Relaxed crystal structures

Al2TaO5 (R-3m), relaxed in r2SCAN:
{"group": "R-3m", "cell": {"a": 3.015, "c": 35.959}, "sites": [["Al", "6c", 0, 0, 0.4537], ["Ta", "3a", 0, 0, 0], ["O", "3b", 0, 0, 0.5], ["O", "6c", 0, 0, 0.1046], ["O", "6c", 0, 0, 0.3641]]}

Al2TaO5 (Pnnm), relaxed in r2SCAN:
{"group": "Pnnm", "cell": {"a": 7.95, "b": 8.489, "c": 5.77}, "sites": [["Ta", "4e", 0, 0, 0.2288], ["Al", "4g", 0.3686, 0.1152, 0.5], ["Al", "4g", 0.2408, 0.2451, 0], ["O", "4g", 0.4088, 0.335, 0.5], ["O", "4g", 0.4247, 0.3563, 0], ["O", "4g", 0.0972, 0.3987, 0], ["O", "8h", 0.225, 0.1174, 0.2455]]}

Al2TaO5 (P-1), relaxed in r2SCAN:
{"group": "P-1", "cell": {"a": 10.513, "b": 5.844, "c": 11.394, "alpha": 89.99, "beta": 98.64, "gamma": 90.09}, "sites": [["Ta", "2i", -0.0005, 0.2298, 0], ["Ta", "2i", -0.0008, 0.2241, 0.4997], ["Ta", "2i", 0.671, 0.0168, 0.4097], ["Ta", "2i", 0.6816, 0.4912, 0.4105], ["Al", "2i", 0.3796, 0.2518, 0.3179], ["Al", "2i", 0.3831, 0.7461, 0.3127], ["Al", "2i", 0.3055, 0.001, 0.0823], ["Al", "2i", 0.303, 0.4981, 0.0813], ["Al", "2i", 0.5926, 0.2509, 0.1348], ["Al", "2i", 0.5961, 0.7501, 0.1403], ["Al", "2i", 0.0998, 0, 0.2692], ["Al", "2i", 0.0952, 0.5, 0.2615], ["O", "2i", 0.4226, 0.2499, 0.1473], ["O", "2i", 0.4237, 0.7494, 0.1483], ["O", "2i", 0.2634, 0.0009, 0.2479], ["O", "2i", 0.2628, 0.4981, 0.247], ["O", "2i", 0.4868, 0.0011, 0.3532], ["O", "2i", 0.4912, 0.4967, 0.3544], ["O", "2i", 0.1921, 0.2468, 0.0394], ["O", "2i", 0.1934, 0.7523, 0.0401], ["O", "2i", 0.683, 0.2529, 0.2763], ["O", "2i", 0.6796, 0.7509, 0.285], ["O", "2i", 0.9965, -0.0004, 0.1364], ["O", "2i", 1.0017, 0.5001, 0.1219], ["O", "2i", 0.3314, 0.2483, 0.4693], ["O", "2i", 0.3306, 0.7467, 0.4598], ["O", "2i", 0.0657, 0.2526, 0.3403], ["O", "2i", 0.067, 0.7472, 0.3408], ["O", "2i", 0.6282, -0.0012, 0.0624], ["O", "2i", 0.6292, 0.5025, 0.0622], ["O", "2i", 0.8576, -0.0071, 0.4334], ["O", "2i", 0.8721, 0.5015, 0.445]]}

Al2TaO5 (P-1), relaxed in r2SCAN:
{"group": "P-1", "cell": {"a": 6.12, "b": 5.858, "c": 10.404, "alpha": 90.04, "beta": 88.24, "gamma": 76.19}, "sites": [["Ta", "2i", -0.0674, 0.4139, 0.3719], ["Ta", "2i", -0.0654, 0.8717, 0.3757], ["Al", "2i", 0.1396, 0.0901, 0.0947], ["Al", "2i", 0.1413, 0.5899, 0.0927], ["Al", "2i", -0.3961, 0.2239, 0.1606], ["Al", "2i", -0.4057, 0.7273, 0.1528], ["O", "2i", -0.173, 0.1681, 0.0358], ["O", "2i", -0.1734, 0.6685, 0.0354], ["O", "2i", 0.0829, 0.3564, 0.201], ["O", "2i", 0.0858, 0.8517, 0.2024], ["O", "2i", 0.4451, 0.0175, 0.1311], ["O", "2i", 0.4467, 0.5101, 0.1312], ["O", "2i", -0.2681, 0.1913, 0.3097], ["O", "2i", -0.2985, 0.7029, 0.3063], ["O", "2i", 0.1434, 0.0926, 0.4384], ["O", "2i", 0.1726, 0.5818, 0.4458]]}

Al2TaO5 (P21/c), relaxed in r2SCAN:
{"group": "P2_1/c", "cell": {"a": 6.829, "b": 4.876, "c": 10.097, "beta": 109.76}, "sites": [["Al", "2a", 0, 0, 0], ["Al", "2b", 0.5, 0, 0], ["Ta", "4e", -0.1086, 0.4883, 0.1339], ["Al", "4e", 0.4136, 0.5125, 0.1525], ["O", "4e", 0.2514, 0.8151, 0.0093], ["O", "4e", 0.1452, 0.3411, 0.0785], ["O", "4e", 0.3792, 0.3239, -0.0963], ["O", "4e", 0.032, 0.8582, 0.1736], ["O", "4e", 0.458, 0.8229, -0.1812]]}

Al2TaO5 (P21/c), no spin, relaxed in r2SCAN:
{"group": "P2_1/c", "cell": {"a": 6.989, "b": 5.09, "c": 9.427, "beta": 107.4}, "sites": [["Al", "2a", 0, 0, 0], ["Al", "2b", 0.5, 0, 0], ["Ta", "4e", -0.093, 0.5005, 0.1092], ["Al", "4e", 0.4372, 0.4513, 0.1432], ["O", "4e", 0.2367, 0.8077, -0.0046], ["O", "4e", 0.1652, 0.3005, 0.0985], ["O", "4e", 0.3845, 0.3407, -0.0728], ["O", "4e", 0.0178, 0.8472, 0.1811], ["O", "4e", 0.4573, 0.8707, -0.1903]]}

Al2TaO5 (P1), relaxed in r2SCAN:
{"group": "P1", "cell": {"a": 4.861, "b": 4.861, "c": 22.577, "alpha": 92.16, "beta": 85.99, "gamma": 120}, "sites": [["Ta", "1a", 0.667, 0, 0], ["Ta", "1a", 0.0031, 0.6642, 0.0001], ["Ta", "1a", 0.3371, 0.3362, 0.0058], ["Ta", "1a", 0.5884, 0.3212, 0.2075], ["Ta", "1a", -0.1117, -0.0103, 0.3127], ["Ta", "1a", 0.3767, 0.3321, 0.8751], ["Al", "1a", -0.0527, -0.015, 0.1228], ["Al", "1a", 0.2546, 0.6546, 0.2093], ["Al", "1a", 0.195, 0.6577, 0.3969], ["Al", "1a", 0.5241, 0.3246, 0.41], ["Al", "1a", 0.1586, 0.6596, 0.5115], ["Al", "1a", -0.1671, -0.0075, 0.4874], ["Al", "1a", -0.2046, -0.0055, 0.6058], ["Al", "1a", 0.4694, 0.3274, 0.5829], ["Al", "1a", 0.4319, 0.3294, 0.7012], ["Al", "1a", 0.1061, 0.6623, 0.6772], ["Al", "1a", 0.0696, 0.6642, 0.7925], ["Al", "1a", -0.2594, -0.0027, 0.7788], ["O", "1a", 0.2944, -0.0078, 0.0608], ["O", "1a", -0.027, 0.3105, 0.0607], ["O", "1a", 0.6759, 0.6923, 0.0607], ["O", "1a", 0.5983, -0.0246, 0.1629], ["O", "1a", -0.0518, 0.6612, 0.1629], ["O", "1a", 0.2627, 0.3254, 0.1624], ["O", "1a", 0.2364, -0.0224, 0.2569], ["O", "1a", -0.0821, 0.3303, 0.2569], ["O", "1a", 0.5642, 0.6583, 0.2569], ["O", "1a", 0.5438, -0.0001, 0.3602], ["O", "1a", -0.1362, 0.6515, 0.3602], ["O", "1a", 0.2121, 0.3198, 0.3602], ["O", "1a", 0.1828, -0.0319, 0.4535], ["O", "1a", -0.1325, 0.355, 0.4535], ["O", "1a", 0.4807, 0.6529, 0.4535], ["O", "1a", 0.5079, -0.0082, 0.5488], ["O", "1a", -0.1848, 0.6897, 0.5488], ["O", "1a", 0.1173, 0.2991, 0.5488], ["O", "1a", 0.1455, 0.0239, 0.6438], ["O", "1a", -0.2454, 0.3284, 0.6438], ["O", "1a", 0.4501, 0.633, 0.6438], ["O", "1a", 0.3963, -0.0312, 0.7391], ["O", "1a", -0.219, 0.6676, 0.7391], ["O", "1a", 0.0822, 0.3535, 0.7391], ["O", "1a", 0.047, -0.0038, 0.8328], ["O", "1a", -0.2742, 0.3237, 0.8329], ["O", "1a", 0.3979, 0.675, 0.8329], ["O", "1a", 0.3531, 0.017, 0.9413], ["O", "1a", -0.327, 0.6496, 0.9411], ["O", "1a", 0.04, 0.3318, 0.9412]]}

Al2TaO5 (P1), relaxed in r2SCAN:
{"group": "P1", "cell": {"a": 4.849, "b": 4.849, "c": 22.938, "alpha": 92.03, "beta": 85.98, "gamma": 119.95}, "sites": [["Ta", "1a", -0.004, -0.005, -0.001], ["Ta", "1a", 0.3309, 0.6671, 0.0035], ["Ta", "1a", 0.6667, 0.3311, 0.0035], ["Ta", "1a", -0.0444, -0.0003, 0.1343], ["Ta", "1a", 0.2572, 0.6667, 0.2294], ["Ta", "1a", 0.3768, 0.3352, 0.878], ["Al", "1a", -0.1076, 0.0002, 0.3249], ["Al", "1a", 0.5632, 0.3336, 0.3122], ["Al", "1a", 0.2005, 0.6672, 0.4013], ["Al", "1a", 0.526, 0.3338, 0.425], ["Al", "1a", 0.1621, 0.6674, 0.5178], ["Al", "1a", -0.1641, 0.0007, 0.4955], ["Al", "1a", -0.2022, 0.0009, 0.6117], ["Al", "1a", 0.4717, 0.3343, 0.5895], ["Al", "1a", 0.4334, 0.3345, 0.7059], ["Al", "1a", 0.1076, 0.6678, 0.6822], ["Al", "1a", 0.0704, 0.6681, 0.7958], ["Al", "1a", -0.2585, 0.0013, 0.7823], ["O", "1a", 0.2976, -0.0009, 0.0596], ["O", "1a", -0.0206, 0.3164, 0.0597], ["O", "1a", 0.6587, 0.6775, 0.0597], ["O", "1a", 0.5997, -0.0279, 0.1721], ["O", "1a", -0.0301, 0.6835, 0.1721], ["O", "1a", 0.2585, 0.342, 0.1722], ["O", "1a", 0.2325, -0.0007, 0.2759], ["O", "1a", -0.0906, 0.3249, 0.2759], ["O", "1a", 0.5838, 0.6762, 0.2759], ["O", "1a", 0.5503, 0.0296, 0.3682], ["O", "1a", -0.1512, 0.6434, 0.3682], ["O", "1a", 0.2352, 0.3282, 0.3682], ["O", "1a", 0.1821, -0.0269, 0.4621], ["O", "1a", -0.1255, 0.3631, 0.4621], ["O", "1a", 0.4845, 0.6655, 0.4621], ["O", "1a", 0.5103, -0.0003, 0.5558], ["O", "1a", -0.1827, 0.6961, 0.5558], ["O", "1a", 0.1209, 0.3067, 0.5558], ["O", "1a", 0.1471, 0.0299, 0.6495], ["O", "1a", -0.2436, 0.3339, 0.6495], ["O", "1a", 0.4522, 0.6393, 0.6495], ["O", "1a", 0.3975, -0.0265, 0.7435], ["O", "1a", -0.2177, 0.6725, 0.7434], ["O", "1a", 0.0832, 0.3578, 0.7435], ["O", "1a", 0.0487, 0.0006, 0.8359], ["O", "1a", -0.2764, 0.3273, 0.8355], ["O", "1a", 0.3985, 0.6756, 0.8355], ["O", "1a", 0.3572, 0.0124, 0.9417], ["O", "1a", -0.3312, 0.6481, 0.9422], ["O", "1a", 0.0335, 0.3385, 0.9417]]}

Al2TaO5 (P3), relaxed in r2SCAN:
{"group": "P3", "cell": {"a": 4.846, "c": 23.003}, "sites": [["Ta", "3d", 0.3325, -0.0025, 0], ["Ta", "1a", 0, 0, 0.1342], ["Ta", "1b", "1/3", "2/3", 0.2313], ["Ta", "1c", "2/3", "1/3", 0.8767], ["Al", "1a", 0, 0, 0.3262], ["Al", "1c", "2/3", "1/3", 0.3137], ["Al", "1b", "1/3", "2/3", 0.4024], ["Al", "1c", "2/3", "1/3", 0.4259], ["Al", "1b", "1/3", "2/3", 0.5182], ["Al", "1a", 0, 0, 0.4961], ["Al", "1a", 0, 0, 0.6117], ["Al", "1c", "2/3", "1/3", 0.5897], ["Al", "1c", "2/3", "1/3", 0.7054], ["Al", "1b", "1/3", "2/3", 0.6819], ["Al", "1b", "1/3", "2/3", 0.7948], ["Al", "1a", 0, 0, 0.7815], ["O", "3d", 0.6823, 0.0018, 0.0576], ["O", "3d", 0.6625, -0.0306, 0.1743], ["O", "3d", 0.3244, -0.0009, 0.2775], ["O", "3d", 0.6723, 0.0292, 0.3693], ["O", "3d", 0.3351, -0.0275, 0.4628], ["O", "3d", 0.6941, -0.0011, 0.556], ["O", "3d", 0.3617, 0.0287, 0.6493], ["O", "3d", 0.6434, -0.0277, 0.7428], ["O", "3d", 0.3256, 0, 0.8345], ["O", "3d", 0.6673, 0.0129, 0.9401]]}

Al2TaO5 (P21/c), relaxed in r2SCAN:
{"group": "P2_1/c", "cell": {"a": 24.174, "b": 4.775, "c": 5.171, "beta": 91.52}, "sites": [["Al", "4e", 0.0427, 0.0008, 0.3218], ["Al", "4e", 0.1008, 0.5009, 0.2653], ["Al", "4e", 0.1865, 0.0071, 0.4079], ["Al", "4e", 0.2425, 0.5113, 0.3529], ["Ta", "4e", 0.3484, 0.0323, 0.5415], ["Ta", "4e", 0.4413, 0.5631, 0.6668], ["O", "4e", 0.0277, 0.1527, 0.6707], ["O", "4e", 0.0719, 0.6936, 0.5439], ["O", "4e", 0.1154, 0.1536, 0.4177], ["O", "4e", 0.1716, 0.6582, 0.2562], ["O", "4e", 0.2134, 0.1923, 0.1265], ["O", "4e", 0.2621, 0.6505, 0.0112], ["O", "4e", 0.309, 0.1577, 0.8528], ["O", "4e", 0.3587, 0.6601, 0.7013], ["O", "4e", 0.4069, 0.2097, 0.8475], ["O", "4e", 0.4905, 0.7028, 0.3698]]}
